Relaxed structures from a DFT study of CH3CH2CH adsorbed on Al-terminated RuAl(100)

They can include metastable forms and reference structures, such as a clean host or a free molecule. Learned potentials proposed many of the starting structures, and made any amorphous part.

A slab (Al48C3H6Ru36), relaxed in rev-vdW-DF2 with the first 48 atoms held:
93
Lattice="10.7907 0 0 -4.1503 9.9606 0 0 0 27.5" pbc="T T F"
Al 0 0 6
Al 4.15 0.83 6
Al 8.3 1.66 6
Al 1.66 2.49 6
Al 5.81 3.32 6
Al -0.83 4.15 6
Al 3.32 4.98 6
Al 7.471 5.81 6
Al 0.83 6.64 6
Al 4.98 7.471 6
Al -1.66 8.3 6
Al 2.49 9.131 6
Ru 2.075 0.415 7.496
Ru 6.225 1.245 7.496
Ru -0.415 2.075 7.496
Ru 3.735 2.905 7.496
Ru 7.886 3.735 7.496
Ru 1.245 4.565 7.496
Ru 5.395 5.395 7.496
Ru -1.245 6.225 7.496
Ru 2.905 7.056 7.496
Ru 7.055 7.886 7.496
Ru 0.415 8.716 7.496
Ru 4.565 9.546 7.496
Al 0 0 8.993
Al 4.15 0.83 8.993
Al 8.3 1.66 8.993
Al 1.66 2.49 8.993
Al 5.81 3.32 8.993
Al -0.83 4.15 8.993
Al 3.32 4.98 8.993
Al 7.471 5.81 8.993
Al 0.83 6.64 8.993
Al 4.98 7.471 8.993
Al -1.66 8.3 8.993
Al 2.49 9.131 8.993
Ru 2.075 0.415 10.489
Ru 6.225 1.245 10.489
Ru -0.415 2.075 10.489
Ru 3.735 2.905 10.489
Ru 7.886 3.735 10.489
Ru 1.245 4.565 10.489
Ru 5.395 5.395 10.489
Ru -1.245 6.225 10.489
Ru 2.905 7.056 10.489
Ru 7.055 7.886 10.489
Ru 0.415 8.716 10.489
Ru 4.565 9.546 10.489
Al 4.135 0.853 11.963
Al 8.303 1.659 11.966
Al 1.66 2.489 11.991
Al 5.809 3.322 11.966
Al -0.815 4.126 11.963
Al 3.309 4.988 11.983
Al 7.443 5.815 11.962
Al 0.857 6.622 11.985
Al 4.979 7.47 11.99
Al -1.688 8.319 11.986
Al 2.518 9.126 11.962
Al -4.138 9.954 11.983
Ru -1.249 6.219 13.41
Ru 0.419 8.72 13.407
Ru 6.226 1.247 13.525
Ru -0.413 2.07 13.528
Ru 3.734 2.91 13.526
Ru 7.885 3.734 13.527
Ru 5.39 5.395 13.527
Ru 4.571 9.546 13.524
Ru 2.091 0.379 13.594
Ru 1.233 4.599 13.585
Ru 2.866 7.055 13.589
Ru 7.089 7.886 13.582
Al 4.166 0.806 14.781
Al 8.307 1.655 14.794
Al 1.661 2.491 14.793
Al 5.803 3.324 14.794
Al -0.841 4.176 14.779
Al 3.32 4.979 14.821
Al 7.498 5.81 14.778
Al 4.979 7.471 14.793
Al 2.465 9.135 14.777
Al 6.639 9.959 14.821
Al 0.714 6.713 15.028
Al -1.556 8.221 15.024
C -0.42 7.484 16.553
H -0.964 6.654 17.052
H 0.637 9.303 17.087
C 0.197 8.411 17.593
H 2.122 7.409 17.799
H -0.579 8.823 18.267
C 1.295 7.759 18.441
H 0.9 6.88 18.974
H 1.711 8.454 19.189

A slab (Al48C3H6Ru36), relaxed in rev-vdW-DF2 with the first 48 atoms held:
93
Lattice="10.7907 0 0 -4.1503 9.9606 0 0 0 27.5" pbc="T T F"
Al 0 0 6
Al 4.15 0.83 6
Al 8.3 1.66 6
Al 1.66 2.49 6
Al 5.81 3.32 6
Al -0.83 4.15 6
Al 3.32 4.98 6
Al 7.471 5.81 6
Al 0.83 6.64 6
Al 4.98 7.471 6
Al -1.66 8.3 6
Al 2.49 9.131 6
Ru 2.075 0.415 7.496
Ru 6.225 1.245 7.496
Ru -0.415 2.075 7.496
Ru 3.735 2.905 7.496
Ru 7.886 3.735 7.496
Ru 1.245 4.565 7.496
Ru 5.395 5.395 7.496
Ru -1.245 6.225 7.496
Ru 2.905 7.056 7.496
Ru 7.055 7.886 7.496
Ru 0.415 8.716 7.496
Ru 4.565 9.546 7.496
Al 0 0 8.993
Al 4.15 0.83 8.993
Al 8.3 1.66 8.993
Al 1.66 2.49 8.993
Al 5.81 3.32 8.993
Al -0.83 4.15 8.993
Al 3.32 4.98 8.993
Al 7.471 5.81 8.993
Al 0.83 6.64 8.993
Al 4.98 7.471 8.993
Al -1.66 8.3 8.993
Al 2.49 9.131 8.993
Ru 2.075 0.415 10.489
Ru 6.225 1.245 10.489
Ru -0.415 2.075 10.489
Ru 3.735 2.905 10.489
Ru 7.886 3.735 10.489
Ru 1.245 4.565 10.489
Ru 5.395 5.395 10.489
Ru -1.245 6.225 10.489
Ru 2.905 7.056 10.489
Ru 7.055 7.886 10.489
Ru 0.415 8.716 10.489
Ru 4.565 9.546 10.489
Al 4.139 0.838 11.983
Al 8.273 1.665 11.963
Al 1.687 2.471 11.985
Al 5.809 3.32 11.99
Al -0.858 4.169 11.986
Al 3.348 4.975 11.962
Al 7.483 5.804 11.983
Al 0.814 6.664 11.963
Al 4.983 7.47 11.966
Al -1.66 8.3 11.99
Al 2.488 9.133 11.966
Al -4.135 9.937 11.963
Ru -0.419 2.069 13.41
Ru 1.249 4.57 13.407
Ru 6.22 1.245 13.527
Ru 5.401 5.396 13.524
Ru 2.906 7.057 13.525
Ru 7.058 7.881 13.528
Ru 0.414 8.72 13.526
Ru 4.564 9.544 13.527
Ru 2.063 0.449 13.585
Ru 3.696 2.905 13.589
Ru 7.919 3.736 13.582
Ru -1.23 6.19 13.593
Al -0.011 0.026 14.779
Al 4.15 0.829 14.821
Al 8.328 1.66 14.778
Al 5.809 3.321 14.793
Al 3.295 4.985 14.777
Al 7.469 5.809 14.821
Al 0.845 6.617 14.78
Al 4.987 7.465 14.794
Al -1.659 8.301 14.793
Al 2.483 9.135 14.794
Al 1.544 2.562 15.028
Al -0.725 4.072 15.024
C 0.411 3.334 16.553
H -0.134 2.506 17.053
H 1.478 5.148 17.085
C 1.03 4.261 17.592
H 2.945 3.244 17.811
H 0.254 4.682 18.261
C 2.119 3.604 18.448
H 1.714 2.731 18.983
H 2.537 4.299 19.194

A slab (Al48C3H6Ru36), relaxed in rev-vdW-DF2 with the first 48 atoms held:
93
Lattice="10.7907 0 0 -4.1503 9.9606 0 0 0 27.5" pbc="T T F"
Al 0 0 6
Al 4.15 0.83 6
Al 8.3 1.66 6
Al 1.66 2.49 6
Al 5.81 3.32 6
Al -0.83 4.15 6
Al 3.32 4.98 6
Al 7.471 5.81 6
Al 0.83 6.64 6
Al 4.98 7.471 6
Al -1.66 8.3 6
Al 2.49 9.131 6
Ru 2.075 0.415 7.496
Ru 6.225 1.245 7.496
Ru -0.415 2.075 7.496
Ru 3.735 2.905 7.496
Ru 7.886 3.735 7.496
Ru 1.245 4.565 7.496
Ru 5.395 5.395 7.496
Ru -1.245 6.225 7.496
Ru 2.905 7.056 7.496
Ru 7.055 7.886 7.496
Ru 0.415 8.716 7.496
Ru 4.565 9.546 7.496
Al 0 0 8.993
Al 4.15 0.83 8.993
Al 8.3 1.66 8.993
Al 1.66 2.49 8.993
Al 5.81 3.32 8.993
Al -0.83 4.15 8.993
Al 3.32 4.98 8.993
Al 7.471 5.81 8.993
Al 0.83 6.64 8.993
Al 4.98 7.471 8.993
Al -1.66 8.3 8.993
Al 2.49 9.131 8.993
Ru 2.075 0.415 10.489
Ru 6.225 1.245 10.489
Ru -0.415 2.075 10.489
Ru 3.735 2.905 10.489
Ru 7.886 3.735 10.489
Ru 1.245 4.565 10.489
Ru 5.395 5.395 10.489
Ru -1.245 6.225 10.489
Ru 2.905 7.056 10.489
Ru 7.055 7.886 10.489
Ru 0.415 8.716 10.489
Ru 4.565 9.546 10.489
Al 4.146 0.839 11.963
Al 8.29 1.662 11.959
Al 1.671 2.498 11.989
Al 5.815 3.317 11.965
Al -0.827 4.163 11.985
Al 3.294 4.975 11.976
Al 7.48 5.81 11.963
Al 0.836 6.614 11.977
Al 4.978 7.471 11.96
Al -1.665 8.305 11.965
Al 2.491 9.129 11.96
Al -4.144 9.951 11.959
Ru -0.418 2.069 13.443
Ru 2.075 0.419 13.549
Ru 6.232 1.246 13.528
Ru 3.732 2.908 13.538
Ru 7.888 3.736 13.548
Ru 5.413 5.401 13.491
Ru -1.242 6.226 13.537
Ru 2.901 7.05 13.546
Ru 7.054 7.891 13.528
Ru 0.414 8.734 13.491
Ru 4.56 9.538 13.505
Ru 1.21 4.513 13.65
Al 10.772 0.032 14.774
Al 4.163 0.833 14.79
Al 8.338 1.655 14.774
Al 5.804 3.323 14.784
Al 3.385 4.989 14.765
Al 7.469 5.822 14.791
Al 0.813 6.703 14.767
Al 4.985 7.471 14.785
Al -1.656 8.299 14.784
Al 2.489 9.136 14.785
Al 1.7 2.425 14.918
Al -0.893 4.162 14.888
C 0.8 3.847 16.051
H 0.134 3.076 16.509
H 2.498 4.861 16.973
H 1.02 5.809 17.012
C 1.389 4.753 17.111
C 1.134 4.291 18.544
H 1.554 3.285 18.702
H 0.053 4.24 18.744
H 1.587 4.973 19.279

A slab (Al48C3H6Ru36), relaxed in rev-vdW-DF2 with the first 48 atoms held:
93
Lattice="10.7907 0 0 -4.1503 9.9606 0 0 0 27.5" pbc="T T F"
Al 0 0 6
Al 4.15 0.83 6
Al 8.3 1.66 6
Al 1.66 2.49 6
Al 5.81 3.32 6
Al -0.83 4.15 6
Al 3.32 4.98 6
Al 7.471 5.81 6
Al 0.83 6.64 6
Al 4.98 7.471 6
Al -1.66 8.3 6
Al 2.49 9.131 6
Ru 2.075 0.415 7.496
Ru 6.225 1.245 7.496
Ru -0.415 2.075 7.496
Ru 3.735 2.905 7.496
Ru 7.886 3.735 7.496
Ru 1.245 4.565 7.496
Ru 5.395 5.395 7.496
Ru -1.245 6.225 7.496
Ru 2.905 7.056 7.496
Ru 7.055 7.886 7.496
Ru 0.415 8.716 7.496
Ru 4.565 9.546 7.496
Al 0 0 8.993
Al 4.15 0.83 8.993
Al 8.3 1.66 8.993
Al 1.66 2.49 8.993
Al 5.81 3.32 8.993
Al -0.83 4.15 8.993
Al 3.32 4.98 8.993
Al 7.471 5.81 8.993
Al 0.83 6.64 8.993
Al 4.98 7.471 8.993
Al -1.66 8.3 8.993
Al 2.49 9.131 8.993
Ru 2.075 0.415 10.489
Ru 6.225 1.245 10.489
Ru -0.415 2.075 10.489
Ru 3.735 2.905 10.489
Ru 7.886 3.735 10.489
Ru 1.245 4.565 10.489
Ru 5.395 5.395 10.489
Ru -1.245 6.225 10.489
Ru 2.905 7.056 10.489
Ru 7.055 7.886 10.489
Ru 0.415 8.716 10.489
Ru 4.565 9.546 10.489
Al 4.167 0.851 11.981
Al 8.283 1.659 11.98
Al 1.657 2.514 11.963
Al 5.805 3.311 11.982
Al -0.836 4.167 11.98
Al 3.325 4.963 11.979
Al 7.477 5.819 11.982
Al 0.832 6.619 11.963
Al 4.998 7.473 11.979
Al -1.673 8.277 11.981
Al 2.511 9.137 11.962
Al 6.618 9.954 11.963
Ru 2.074 0.415 13.416
Ru 0.419 8.713 13.425
Ru -0.426 2.083 13.535
Ru 7.881 3.739 13.532
Ru 1.244 4.564 13.528
Ru 5.4 5.393 13.528
Ru 2.918 7.048 13.532
Ru 4.566 9.547 13.528
Ru 6.181 1.228 13.582
Ru 3.735 2.861 13.576
Ru -1.246 6.274 13.582
Ru 7.097 7.904 13.577
Al 0.026 0.015 14.777
Al 8.276 1.652 14.794
Al 1.657 2.461 14.777
Al 5.806 3.317 14.814
Al -0.832 4.176 14.794
Al 3.321 4.957 14.793
Al 7.471 5.816 14.814
Al 0.837 6.666 14.772
Al 5.002 7.479 14.793
Al 2.469 9.115 14.772
Al 4.073 0.715 15.05
Al -1.581 8.417 15.053
C -0.953 9.632 16.598
H 2.296 0.267 16.856
H 0.806 7.423 17.28
H 1.777 8.922 17.277
C 0.979 8.376 17.817
C -0.296 9.203 17.918
H 4.085 0.139 18.525
H -1.021 8.625 18.524
H 1.379 8.119 18.81
